Relaxed structures from a DFT study of an interstitial O2 molecule in amorphous In-Ga-Zn oxide (In:Ga:Zn = 1:2:1)

They can include metastable forms and reference structures, such as a clean host or a free molecule. Learned potentials proposed many of the starting structures, and made any amorphous part.

A periodic cell (Ga36In18O101Zn18, net moment 2 μB), relaxed in r2SCAN:
173
Lattice="12.8074 0 0 0 12.8074 0 0 0 12.8074" pbc="T T T"
O 2.618 11.739 0.005
Ga 12.531 8.401 0.142
O 10.07 0.091 0.231
O 8.532 2.575 0.373
Ga 1.418 5.513 0.417
O 4.019 8.467 0.387
Zn 5.873 9.47 0.503
O 11.374 9.845 0.601
Ga 8.313 12.235 0.563
In 4.796 6.046 0.716
O 6.974 6.456 0.727
O 8.473 10.382 0.735
O 5.556 11.408 0.704
O 2.583 1.883 0.822
O 0.355 12.564 0.774
Ga 11.136 5.466 0.866
O 11.299 7.311 1.107
O 5.604 1.609 1.205
O 1.105 9.217 1.329
Zn 11.801 1.208 1.403
O 0.012 5.03 1.541
O 2.788 6.053 1.524
Ga 1.965 0.37 1.629
In 4.143 2.997 1.691
O 9.641 4.989 1.822
Ga 9.166 3.187 1.972
In 12.513 10.814 2.01
Zn 8.188 6.307 2.129
O 7.826 0.006 2.213
O 5.343 4.633 2.164
In 2.694 7.995 2.316
O 6.51 8.961 2.252
Ga 8.195 9.594 2.396
In 5.671 12.602 2.482
O 10.67 2.35 2.626
O 3.413 12.602 2.647
Ga 10.863 7.909 2.77
O 9.06 7.979 2.764
O 11.236 12.357 2.829
O 0.684 1.242 2.89
O 7.937 2.965 3.295
Zn 0.47 5.561 3.329
O 3.334 9.715 3.343
Zn 9.393 12.627 3.341
O 4.534 7.136 3.538
O 3.212 2.852 3.572
O 11.685 9.354 3.604
Ga 5.547 5.52 3.717
O 0.932 11.478 3.658
O 9.014 10.59 3.797
O 7.391 5.798 3.92
O 11.638 6.666 3.915
Ga 2.752 11.377 3.887
Ga 1.448 2.545 3.955
In 5.256 9.094 3.954
O 6.179 11.035 4.045
O 1.706 6.937 4.052
Ga 12.483 0.004 4.15
Ga 11.35 3.004 4.191
O 0.194 3.86 4.174
O 5.736 1.049 4.259
Ga 7.417 1.694 4.551
Zn 8.306 4.243 4.72
O 8.853 0.633 5.04
O 10.226 4.288 4.976
Ga 10.612 10.18 4.992
O 11.801 1.465 5.125
Zn 3.328 6.358 5.063
In 0.192 8.041 5.089
In 3.971 1.703 5.228
O 4.66 4.935 5.189
Ga 7.71 10.429 5.206
Zn 7.947 7.03 5.283
O 6.94 8.659 5.29
O 3.574 12.275 5.341
O 1.815 1.701 5.55
Ga 10.941 5.884 5.502
O 11.605 11.654 5.58
Zn 5.249 11.505 5.761
O 7.193 3.073 5.875
O 1.464 9.426 5.952
O 9.665 7.042 6.099
O 4.532 9.573 6.112
O 9.217 9.903 6.23
O 12.535 6.294 6.295
O 11.616 9.119 6.332
In 10.467 0.59 6.569
O 6.949 11.44 6.55
O 3.897 7.179 6.808
Ga 0.064 10.527 6.824
O 1.217 11.958 6.785
O 6.902 6.164 6.891
Ga 0.901 0.951 6.983
O 4.426 2.622 7.022
O 11.822 3.773 7.005
In 5.67 4.331 6.954
Ga 2.897 8.811 6.968
O 0.156 3.378 7.092
In 5.934 8.124 7.142
Zn 3.048 11.726 7.162
Ga 9.816 8.504 7.285
Zn 7.789 2.417 7.602
O 9.703 2.276 7.702
O 2.069 4.989 7.766
O 12.134 0.851 7.877
Ga 0.584 6.095 7.863
Ga 7.781 11.983 8.033
Zn 2.87 3.278 8.074
O 1.728 7.601 8.15
O 9.576 12.174 8.056
O 2.015 1.553 8.302
O 7.986 8.056 8.287
O 3.034 10.097 8.314
O 4.609 12.204 8.294
Ga 3.288 6.279 8.398
O 7.319 4.066 8.542
Ga 8.001 6.014 8.461
O 4.736 5.138 8.665
O 9.809 5.6 8.669
O 0.061 10.185 8.705
O 7.394 0.871 8.785
Zn 10.362 3.732 8.877
O 5.257 8.741 8.987
O 10.408 8.652 9.001
Zn 9.45 1.021 9.239
Ga 4.966 10.58 9.168
In 3.486 0.763 9.505
O 12.547 6.181 9.46
O 6.971 11.011 9.45
Ga 1.71 10.421 9.559
Zn 12.536 1.441 9.651
O 12.004 3.309 9.759
O 3.486 2.886 10.043
Ga 11.533 9.842 9.983
In 8.11 9.279 10.059
O 2.112 12.075 10.149
O 3.129 6.625 10.243
In 10.641 6.777 10.267
Zn 6.551 0.107 10.359
Ga 7.708 3.924 10.374
O 7.734 5.793 10.392
In 1.154 7.375 10.416
O 9.201 2.904 10.485
O 10.701 0.768 10.638
In 4.678 4.529 10.684
O 9.887 10.538 10.838
In 4.445 8.209 10.947
O 2.019 9.224 10.916
O 4.5 10.421 10.956
O 4.803 0.462 11.109
O 12.001 8.396 11.093
O 0.881 1.345 11.223
O 12.436 11.296 11.156
O 6.345 3.249 11.386
Ga 12.117 3.842 11.468
O 5.373 6.342 11.531
O 9.085 7.822 11.458
O 6.609 8.71 11.561
Ga 10.807 11.998 11.597
Ga 1.083 12.382 11.732
In 2.33 2.736 11.783
O 1.055 4.35 11.846
O 11.046 5.333 11.841
Ga 7.289 6.946 11.807
O 7.546 0.411 11.985
Ga 9.883 1.924 11.985
Ga 4.379 11.837 12.175
O 0.989 7.111 12.476
Zn 9.761 9.286 12.542
O 3.806 4.177 12.635
Ga 6.796 2.002 12.713
O 11.394 2.668 12.757
Zn 2.473 9.741 12.754

A periodic cell (Ga36In18O101Zn18, net moment 2 μB), relaxed in HSE06:
173
Lattice="12.8074 0 0 0 12.8074 0 0 0 12.8074" pbc="T T T"
Ga 12.534 8.408 0.141
O 10.067 0.09 0.207
O 8.539 2.564 0.373
Ga 1.403 5.536 0.415
O 4.011 8.485 0.378
Zn 5.846 9.467 0.524
O 11.385 9.844 0.612
Ga 8.323 12.233 0.562
In 4.79 6.005 0.709
O 6.958 6.442 0.73
O 8.482 10.384 0.734
O 5.541 11.409 0.711
O 2.597 1.872 0.823
O 0.363 12.556 0.775
Ga 11.133 5.485 0.866
O 11.306 7.321 1.111
O 5.617 1.612 1.213
O 1.109 9.212 1.332
Zn 11.813 1.212 1.4
O 0.007 5.058 1.543
O 2.791 6.083 1.493
Ga 1.972 0.36 1.621
In 4.151 2.978 1.699
O 9.633 4.993 1.801
Ga 9.173 3.191 1.964
In 12.516 10.817 2.009
Zn 8.184 6.318 2.132
O 5.315 4.631 2.182
O 7.827 12.794 2.21
In 2.701 8.006 2.31
O 6.517 8.968 2.262
Ga 8.2 9.602 2.392
In 5.679 12.6 2.481
O 10.683 2.372 2.608
O 3.417 12.587 2.637
O 9.071 7.99 2.738
Ga 10.869 7.925 2.766
O 11.236 12.351 2.826
O 0.688 1.235 2.876
O 7.953 2.958 3.291
Zn 0.467 5.564 3.338
O 3.341 9.709 3.348
Zn 9.388 12.619 3.356
O 4.539 7.146 3.543
O 3.219 2.827 3.572
O 11.684 9.362 3.605
O 0.938 11.482 3.647
Ga 5.549 5.53 3.72
O 9.01 10.583 3.807
Ga 1.456 2.523 3.949
O 7.392 5.8 3.932
O 11.639 6.685 3.92
Ga 2.757 11.374 3.88
O 1.707 6.95 4.047
In 5.26 9.095 3.953
O 6.183 11.023 4.045
Ga 12.481 0.001 4.14
Ga 11.36 3.007 4.175
O 0.211 3.845 4.152
O 5.739 1.045 4.257
Ga 7.415 1.701 4.552
Zn 8.322 4.235 4.709
O 8.856 0.651 5.042
O 10.247 4.297 4.964
Ga 10.619 10.181 4.997
O 11.787 1.462 5.099
Zn 3.34 6.384 5.066
In 0.195 8.041 5.09
In 3.971 1.688 5.226
O 4.673 4.965 5.2
Ga 7.713 10.412 5.212
Zn 7.923 7.02 5.32
O 6.924 8.655 5.307
O 3.583 12.263 5.337
O 1.815 1.654 5.527
Ga 10.939 5.898 5.495
O 11.612 11.654 5.58
Zn 5.26 11.489 5.753
O 7.197 3.083 5.871
O 1.459 9.416 5.957
O 9.653 7.023 6.12
O 4.521 9.565 6.122
O 9.222 9.881 6.223
O 12.532 6.294 6.296
O 11.62 9.115 6.321
O 6.96 11.429 6.549
In 10.482 0.612 6.568
O 3.891 7.181 6.836
Ga 0.061 10.521 6.82
O 1.224 11.939 6.817
O 6.876 6.181 6.932
Ga 0.933 0.932 6.993
O 4.434 2.642 6.985
O 0.21 3.393 7.011
O 11.885 3.751 6.982
In 5.669 4.341 6.955
Ga 2.88 8.805 6.988
In 5.914 8.136 7.15
Zn 3.061 11.698 7.154
Ga 9.814 8.495 7.29
Zn 7.792 2.427 7.6
O 9.705 2.286 7.702
O 2.052 4.994 7.811
O 12.153 0.883 7.859
Ga 0.578 6.111 7.869
Ga 7.785 11.98 8.029
O 9.574 12.19 8.026
Zn 2.911 3.291 8.097
O 1.713 7.609 8.142
O 2.069 1.55 8.274
O 7.991 8.06 8.303
O 3.027 10.085 8.332
O 4.602 12.19 8.306
Ga 3.279 6.276 8.414
O 7.31 4.071 8.544
Ga 7.993 6.031 8.485
O 4.689 5.081 8.681
O 9.791 5.606 8.71
O 0.041 10.199 8.7
O 7.395 0.863 8.778
Zn 10.348 3.736 8.896
O 10.424 8.639 8.992
O 5.277 8.751 8.994
Zn 9.441 1.022 9.221
Ga 4.955 10.576 9.179
In 3.481 0.746 9.517
O 12.549 6.215 9.465
Ga 1.686 10.44 9.55
O 6.982 11.004 9.45
Zn 12.515 1.457 9.655
O 12.002 3.327 9.764
Ga 11.524 9.838 9.979
O 3.487 2.859 10.076
In 8.088 9.268 10.067
O 2.102 12.083 10.146
O 3.13 6.703 10.229
In 10.647 6.79 10.274
Zn 6.562 0.093 10.357
Ga 7.708 3.923 10.37
O 7.698 5.787 10.4
In 1.152 7.409 10.407
O 9.193 2.907 10.493
O 10.687 0.774 10.624
In 4.699 4.483 10.699
O 9.881 10.537 10.824
O 1.932 9.267 10.925
In 4.473 8.201 10.956
O 4.485 10.401 10.963
O 4.808 0.431 11.095
O 11.971 8.404 11.105
O 12.422 11.312 11.147
O 0.887 1.345 11.217
O 6.358 3.235 11.385
O 9.07 7.825 11.447
Ga 12.12 3.854 11.471
O 5.351 6.315 11.537
O 6.599 8.692 11.567
Ga 10.795 12.005 11.569
Ga 1.075 12.384 11.729
In 2.321 2.731 11.8
O 11.052 5.343 11.845
Ga 7.28 6.936 11.817
O 1.058 4.341 11.873
O 7.537 0.401 11.995
Ga 9.887 1.926 11.98
Ga 4.375 11.827 12.176
O 0.974 7.116 12.453
Zn 9.774 9.294 12.53
O 3.825 4.151 12.643
Ga 6.806 1.992 12.717
O 11.4 2.663 12.739
Zn 2.467 9.744 12.741
O 2.615 11.748 12.801

A periodic cell (Ga36In18O101Zn18, charge -1, net moment 1 μB), relaxed in r2SCAN:
173
Lattice="12.8074 0 0 0 12.8074 0 0 0 12.8074" pbc="T T T"
O 2.661 11.736 0.076
O 10.205 0.024 0.237
O 11.509 10.172 0.209
Ga 1.281 5.717 0.328
O 4.02 8.426 0.257
O 8.608 2.506 0.369
Zn 5.84 9.416 0.483
In 4.682 6.144 0.631
Ga 8.449 12.172 0.559
O 2.665 1.822 0.711
O 6.886 6.55 0.712
O 8.583 10.313 0.719
O 5.595 11.366 0.7
Ga 11.042 5.677 0.787
O 0.411 12.675 0.76
O 11.162 7.581 0.969
O 5.678 1.556 1.186
O 1.069 9.209 1.246
Zn 11.861 1.217 1.47
O 12.711 5.348 1.516
O 2.659 6.184 1.458
In 4.227 2.976 1.56
Ga 2.05 0.381 1.681
O 9.592 5.054 1.72
Ga 9.232 3.221 1.947
In 12.518 10.853 1.933
O 5.271 4.71 2.053
Zn 8.111 6.329 2.104
O 7.9 12.773 2.181
O 6.507 8.989 2.253
Ga 8.219 9.542 2.371
In 2.536 8.024 2.46
In 5.741 12.549 2.499
O 10.732 2.379 2.626
O 3.504 12.606 2.685
O 9.058 7.93 2.816
Ga 10.891 7.873 2.808
O 11.351 12.425 2.86
O 0.829 1.228 2.961
O 7.964 2.993 3.244
O 11.486 9.516 3.31
O 3.345 9.712 3.344
Zn 9.483 12.651 3.307
O 3.309 2.847 3.435
Zn 0.403 5.662 3.363
O 4.495 7.139 3.516
O 1.017 11.428 3.513
Ga 5.507 5.51 3.643
O 8.921 10.634 3.744
Ga 1.546 2.65 3.895
O 7.338 5.806 3.884
Ga 2.81 11.386 3.924
O 0.202 3.88 4.043
O 11.658 6.719 4.009
In 5.247 9.082 3.967
O 6.083 11.03 4.118
O 5.828 1.08 4.206
Ga 11.4 2.962 4.245
Ga 12.656 12.717 4.245
O 1.689 6.905 4.253
Ga 7.499 1.719 4.529
Zn 8.279 4.271 4.693
O 10.203 4.292 4.809
Ga 10.565 10.145 4.791
O 8.979 0.71 4.981
In 4.059 1.734 5.132
O 4.66 4.858 5.118
Zn 3.382 6.336 5.074
O 11.964 1.421 5.174
Ga 7.657 10.419 5.174
Zn 7.906 7.026 5.28
O 6.876 8.642 5.349
O 3.596 12.337 5.372
Ga 10.953 5.804 5.504
O 11.482 11.579 5.504
O 1.961 2.088 5.589
O 7.257 3.056 5.89
O 1.503 9.565 5.938
In 0.566 7.679 5.977
Zn 5.195 11.485 6.014
O 9.631 6.936 6.094
O 9.234 9.782 6.078
O 11.705 9.014 6.194
O 4.516 9.597 6.196
O 0.976 12.283 6.171
O 7.033 11.526 6.495
In 10.488 0.558 6.572
O 12.4 5.954 6.605
Ga 0.066 10.668 6.601
Ga 0.732 1.297 6.785
O 11.483 3.439 6.779
O 6.927 6.071 6.829
O 3.89 7.142 6.779
In 5.683 4.335 6.911
O 4.558 2.564 6.989
Ga 10.091 8.464 7.015
O 12.778 3.348 7.089
Ga 2.939 9.022 7.105
Zn 2.727 12.23 7.143
In 5.847 8.044 7.215
Zn 7.689 2.328 7.658
O 9.611 2.131 7.755
O 12.164 0.828 7.913
Zn 2.927 3.129 7.906
O 1.711 7.717 7.908
O 2.215 1.237 8.026
O 1.998 4.81 7.981
Ga 7.842 11.898 8.041
O 9.648 12.066 8.024
Ga 0.172 4.964 8.202
O 4.673 12.234 8.218
Ga 3.151 6.255 8.315
O 2.664 10.534 8.254
Ga 7.902 5.941 8.513
O 12.67 10.398 8.511
O 7.262 4.003 8.63
O 4.689 5.164 8.601
O 7.486 7.822 8.591
Zn 10.29 3.659 8.742
O 9.731 5.541 8.655
O 7.446 0.771 8.843
O 10.127 8.629 8.817
O 4.715 8.847 8.817
Ga 4.447 10.657 9.134
Zn 9.479 0.86 9.293
O 12.48 6.224 9.411
O 7.085 10.931 9.44
In 3.692 0.831 9.502
O 12.1 3.521 9.6
Zn 12.454 1.433 9.674
Ga 11.297 9.841 9.651
Ga 1.352 10.776 9.668
O 3.482 2.872 9.969
In 8.076 9.224 10.04
O 3.022 6.749 10.117
In 1.083 7.562 10.105
In 10.569 6.746 10.202
O 2.334 12.228 10.265
Ga 7.811 3.828 10.439
Zn 6.647 12.642 10.402
O 9.324 2.841 10.488
O 7.823 5.675 10.512
In 4.792 4.452 10.586
O 10.791 0.665 10.661
O 11.905 8.498 10.834
O 1.863 9.391 10.794
O 9.969 10.589 10.75
In 4.442 8.194 10.852
O 4.476 10.434 10.961
O 12.745 11.492 10.97
O 4.957 0.441 11.139
O 0.881 1.5 11.152
O 6.402 3.163 11.392
Ga 12.078 3.882 11.43
O 5.342 6.304 11.426
O 9.079 7.829 11.408
O 6.556 8.668 11.512
Ga 11.064 11.836 11.683
In 2.326 2.853 11.753
O 10.994 5.365 11.795
Ga 7.243 6.909 11.773
Ga 1.237 12.591 11.795
O 0.995 4.411 11.877
O 7.684 0.329 11.97
Ga 9.958 1.802 11.999
O 0.869 7.212 12.21
Ga 4.401 11.848 12.199
O 3.836 4.197 12.538
Zn 9.834 9.242 12.492
Zn 2.474 9.716 12.648
Ga 6.876 1.89 12.689
O 11.443 2.666 12.69
Ga 12.529 8.553 12.727

A periodic cell (Ga36In18O101Zn18, charge -1, net moment 1 μB), relaxed in HSE06:
173
Lattice="12.8074 0 0 0 12.8074 0 0 0 12.8074" pbc="T T T"
O 2.663 11.737 0.066
O 10.206 0.028 0.21
O 4.037 8.414 0.231
O 11.535 10.164 0.211
Ga 1.278 5.731 0.335
O 8.617 2.501 0.369
Zn 5.827 9.414 0.486
In 4.67 6.145 0.628
Ga 8.457 12.178 0.55
O 2.676 1.829 0.722
O 6.876 6.544 0.714
O 8.596 10.323 0.713
O 5.581 11.366 0.71
Ga 11.048 5.684 0.788
O 0.425 12.67 0.764
O 11.179 7.577 0.972
O 5.683 1.571 1.192
O 1.083 9.199 1.258
Zn 11.868 1.216 1.46
O 12.714 5.355 1.518
O 2.656 6.221 1.453
In 4.233 2.979 1.571
Ga 2.055 0.386 1.677
O 9.593 5.052 1.702
Ga 9.24 3.223 1.941
In 12.525 10.85 1.929
O 5.236 4.729 2.062
Zn 8.114 6.333 2.102
O 7.896 12.76 2.171
O 6.514 9.002 2.253
Ga 8.226 9.552 2.359
In 2.515 8.027 2.497
In 5.743 12.553 2.495
O 10.746 2.395 2.611
O 3.501 12.592 2.676
O 9.066 7.941 2.784
Ga 10.893 7.883 2.797
O 11.341 12.417 2.842
O 0.826 1.227 2.949
O 7.978 2.984 3.238
O 11.483 9.522 3.306
Zn 9.469 12.643 3.316
O 3.314 2.825 3.44
Zn 0.395 5.658 3.373
O 3.341 9.708 3.36
O 4.496 7.154 3.533
O 1.011 11.436 3.52
Ga 5.507 5.527 3.645
O 8.917 10.63 3.745
Ga 1.552 2.631 3.894
O 7.338 5.806 3.887
Ga 2.806 11.388 3.922
O 0.22 3.869 4.034
O 11.647 6.721 3.996
In 5.253 9.088 3.955
O 6.084 11.024 4.119
O 5.829 1.077 4.201
Ga 11.411 2.967 4.231
Ga 12.632 12.72 4.22
O 1.684 6.909 4.267
Ga 7.494 1.723 4.528
Zn 8.289 4.262 4.681
O 10.216 4.295 4.799
Ga 10.573 10.152 4.788
O 8.975 0.718 4.983
In 4.061 1.722 5.133
O 4.67 4.88 5.121
Zn 3.393 6.354 5.09
O 11.955 1.415 5.152
Ga 7.657 10.406 5.174
Zn 7.882 7.017 5.306
O 6.86 8.641 5.357
O 3.603 12.33 5.369
Ga 10.948 5.813 5.49
O 11.497 11.58 5.495
O 1.96 2.046 5.574
O 7.255 3.061 5.882
O 1.492 9.55 5.945
In 0.561 7.678 5.991
Zn 5.195 11.456 6.007
O 9.625 6.931 6.094
O 9.242 9.768 6.058
O 11.706 9.011 6.191
O 4.501 9.58 6.206
O 0.99 12.259 6.217
O 7.03 11.49 6.507
In 10.499 0.591 6.566
O 12.389 5.963 6.6
Ga 0.066 10.662 6.604
Ga 0.764 1.27 6.795
O 11.528 3.447 6.754
O 6.909 6.074 6.849
O 3.895 7.136 6.809
In 5.678 4.342 6.907
O 4.557 2.584 6.96
Ga 10.094 8.459 7.003
O 12.787 3.373 7.08
Ga 2.925 9.01 7.109
In 5.835 8.059 7.222
Zn 2.748 12.216 7.153
O 9.62 2.153 7.749
Zn 7.701 2.341 7.654
O 12.172 0.867 7.903
Zn 2.958 3.14 7.944
O 1.703 7.706 7.901
O 2.239 1.247 8.03
O 1.998 4.813 7.999
Ga 7.855 11.896 8.033
O 9.655 12.091 7.985
Ga 0.178 4.983 8.2
O 4.639 12.214 8.242
Ga 3.155 6.247 8.331
O 2.637 10.504 8.267
Ga 7.891 5.944 8.526
O 12.647 10.396 8.515
O 7.262 4.009 8.632
O 4.665 5.114 8.617
O 7.465 7.817 8.591
O 9.718 5.553 8.683
O 7.447 0.766 8.824
Zn 10.283 3.669 8.763
O 10.114 8.626 8.802
O 4.731 8.855 8.835
Ga 4.378 10.645 9.158
Zn 9.479 0.868 9.267
O 12.481 6.237 9.408
In 3.672 0.816 9.524
O 7.153 10.938 9.456
O 12.104 3.538 9.604
Ga 11.283 9.818 9.645
Zn 12.457 1.453 9.679
Ga 1.317 10.773 9.675
O 3.49 2.851 10.003
In 8.056 9.2 10.032
O 3.024 6.784 10.109
In 1.083 7.563 10.106
In 10.574 6.751 10.208
O 2.329 12.207 10.256
Ga 7.804 3.832 10.438
Zn 6.657 12.643 10.391
O 9.315 2.854 10.493
O 7.801 5.674 10.518
O 10.784 0.684 10.642
In 4.798 4.428 10.605
O 9.988 10.595 10.747
O 11.886 8.487 10.833
O 1.801 9.397 10.809
In 4.47 8.178 10.851
O 4.453 10.412 10.977
O 12.742 11.523 10.969
O 4.955 0.411 11.126
O 0.915 1.493 11.146
O 6.406 3.159 11.396
Ga 12.087 3.899 11.43
O 5.33 6.284 11.432
O 9.074 7.837 11.393
O 6.556 8.652 11.508
Ga 11.063 11.861 11.651
In 2.326 2.857 11.774
O 11.004 5.375 11.798
Ga 7.236 6.9 11.781
Ga 1.247 12.587 11.796
O 1.001 4.41 11.899
O 7.672 0.331 11.979
Ga 9.963 1.815 11.987
O 0.86 7.21 12.202
Ga 4.401 11.838 12.201
O 3.837 4.192 12.549
Zn 9.845 9.269 12.462
Zn 2.485 9.702 12.642
Ga 6.885 1.891 12.697
O 11.454 2.663 12.667
Ga 12.536 8.553 12.727

A periodic cell (Ga36In18O101Zn18, charge -2), relaxed in r2SCAN:
173
Lattice="12.8074 0 0 0 12.8074 0 0 0 12.8074" pbc="T T T"
O 11.444 2.569 0.041
O 2.719 11.732 0.106
O 11.522 10.156 0.237
Ga 1.297 5.679 0.326
O 4.013 8.406 0.341
O 10.187 12.735 0.282
O 8.649 2.425 0.48
Zn 5.87 9.364 0.532
In 4.744 6.008 0.607
Ga 8.431 12.108 0.587
O 6.895 6.543 0.744
O 8.577 10.248 0.745
O 5.628 11.323 0.743
O 2.668 1.833 0.778
Ga 11.025 5.702 0.771
O 0.456 12.651 0.818
O 11.155 7.607 0.943
O 5.686 1.497 1.213
O 1.104 9.221 1.214
O 2.722 6.099 1.402
O 12.691 5.36 1.487
Zn 11.91 1.255 1.577
In 4.257 2.921 1.618
O 9.546 5.041 1.602
Ga 2.072 0.381 1.73
Ga 9.285 3.223 2.028
In 12.553 10.864 1.95
O 5.301 4.648 2.096
Zn 8.125 6.302 2.14
O 7.903 12.711 2.218
In 2.711 8.026 2.277
O 6.5 8.984 2.326
Ga 8.211 9.533 2.419
In 5.758 12.515 2.552
O 3.518 12.583 2.726
O 10.74 2.359 2.779
O 9.077 7.925 2.822
Ga 10.899 7.926 2.773
O 11.367 12.438 2.885
O 0.857 1.217 3.028
O 7.933 2.986 3.252
Zn 0.464 5.663 3.283
Zn 9.503 12.72 3.317
O 11.517 9.543 3.357
O 3.347 9.696 3.371
O 3.324 2.791 3.497
O 4.521 7.137 3.499
O 1.011 11.417 3.576
Ga 5.508 5.512 3.66
O 8.911 10.634 3.782
O 7.32 5.834 3.9
Ga 1.555 2.658 3.954
O 0.258 3.918 3.992
O 11.777 6.843 3.973
O 1.773 6.949 4.047
In 5.234 9.074 4.049
Ga 2.812 11.363 3.959
O 5.836 1.073 4.244
O 6.07 11.021 4.187
O 10.127 4.575 4.325
Ga 12.647 12.746 4.284
Ga 11.407 3.102 4.377
Ga 7.499 1.734 4.561
Zn 8.281 4.285 4.694
Ga 10.529 10.216 4.818
O 8.974 0.718 5.014
O 4.644 4.871 5.128
Zn 3.37 6.37 5.059
O 12.014 1.478 5.248
In 4.06 1.695 5.18
Ga 7.638 10.425 5.227
Zn 7.923 7.01 5.32
In 0.397 7.924 5.343
O 6.874 8.628 5.417
O 3.588 12.329 5.414
Ga 10.991 5.765 5.475
O 11.456 11.652 5.523
O 1.928 2.18 5.694
O 7.284 3.086 5.918
O 9.688 6.956 6.048
O 1.476 9.571 5.956
O 9.211 9.811 6.133
Zn 5.173 11.459 6.136
O 11.286 3.958 6.211
O 11.663 9.143 6.152
O 4.476 9.581 6.239
O 0.97 12.279 6.208
O 12.506 6.321 6.42
In 10.493 0.606 6.607
Ga 0.03 10.699 6.648
O 7.029 11.53 6.556
Ga 0.707 1.291 6.814
O 3.908 7.129 6.764
In 5.677 4.332 6.909
O 6.968 6.039 6.854
O 4.559 2.556 7.009
Ga 10.108 8.462 6.998
Ga 2.878 8.942 7.12
Zn 2.706 12.188 7.184
O 12.24 3.692 7.298
In 5.849 8.007 7.267
Zn 7.757 2.371 7.696
O 9.669 2.187 7.771
O 2.049 4.836 7.828
Ga 0.275 5.306 7.841
Zn 2.869 3.102 7.857
O 12.178 0.853 7.958
O 2.218 1.199 8.046
O 1.816 7.679 8.064
Ga 7.887 11.909 8.081
O 9.685 12.113 8.069
Ga 3.18 6.26 8.347
O 2.623 10.479 8.262
O 4.648 12.167 8.255
O 12.639 10.399 8.537
O 4.729 5.187 8.603
O 9.771 5.485 8.636
Ga 7.935 5.876 8.554
Zn 10.578 3.657 8.651
O 7.239 3.99 8.707
O 7.47 7.749 8.673
O 7.45 0.786 8.844
O 10.144 8.57 8.802
O 4.741 8.816 8.877
Ga 4.354 10.607 9.195
Zn 9.519 0.94 9.346
O 12.525 6.136 9.363
In 3.681 0.807 9.519
O 7.16 10.934 9.491
Ga 11.288 9.771 9.661
Ga 1.327 10.727 9.698
Zn 12.468 1.36 9.768
O 3.497 2.861 9.946
O 12.033 3.263 9.862
In 1.122 7.48 10.125
In 8.083 9.194 10.075
O 3.071 6.632 10.217
In 10.611 6.662 10.188
O 2.375 12.144 10.273
Zn 6.679 12.666 10.407
Ga 7.881 3.763 10.489
O 9.287 2.656 10.584
In 4.856 4.395 10.556
O 7.948 5.609 10.579
O 10.825 0.567 10.729
O 11.93 8.439 10.831
O 1.864 9.34 10.807
O 9.989 10.512 10.781
In 4.485 8.118 10.885
O 4.467 10.368 11.024
O 12.793 11.433 11.037
O 4.962 0.404 11.138
O 0.985 1.421 11.203
O 6.447 3.136 11.448
O 5.426 6.241 11.422
O 9.108 7.786 11.416
Ga 12.087 3.773 11.572
O 6.574 8.622 11.566
Ga 11.082 11.76 11.726
In 2.388 2.818 11.77
O 11.043 5.321 11.802
Ga 7.308 6.859 11.8
Ga 1.294 12.532 11.839
O 7.664 0.287 12.023
O 1.018 4.324 11.957
Ga 9.978 1.695 12.09
O 0.881 7.179 12.226
Ga 4.463 11.821 12.229
O 3.934 4.109 12.533
Zn 9.85 9.178 12.537
Zn 2.514 9.739 12.604
Ga 12.572 8.56 12.709
Ga 6.926 1.874 12.757
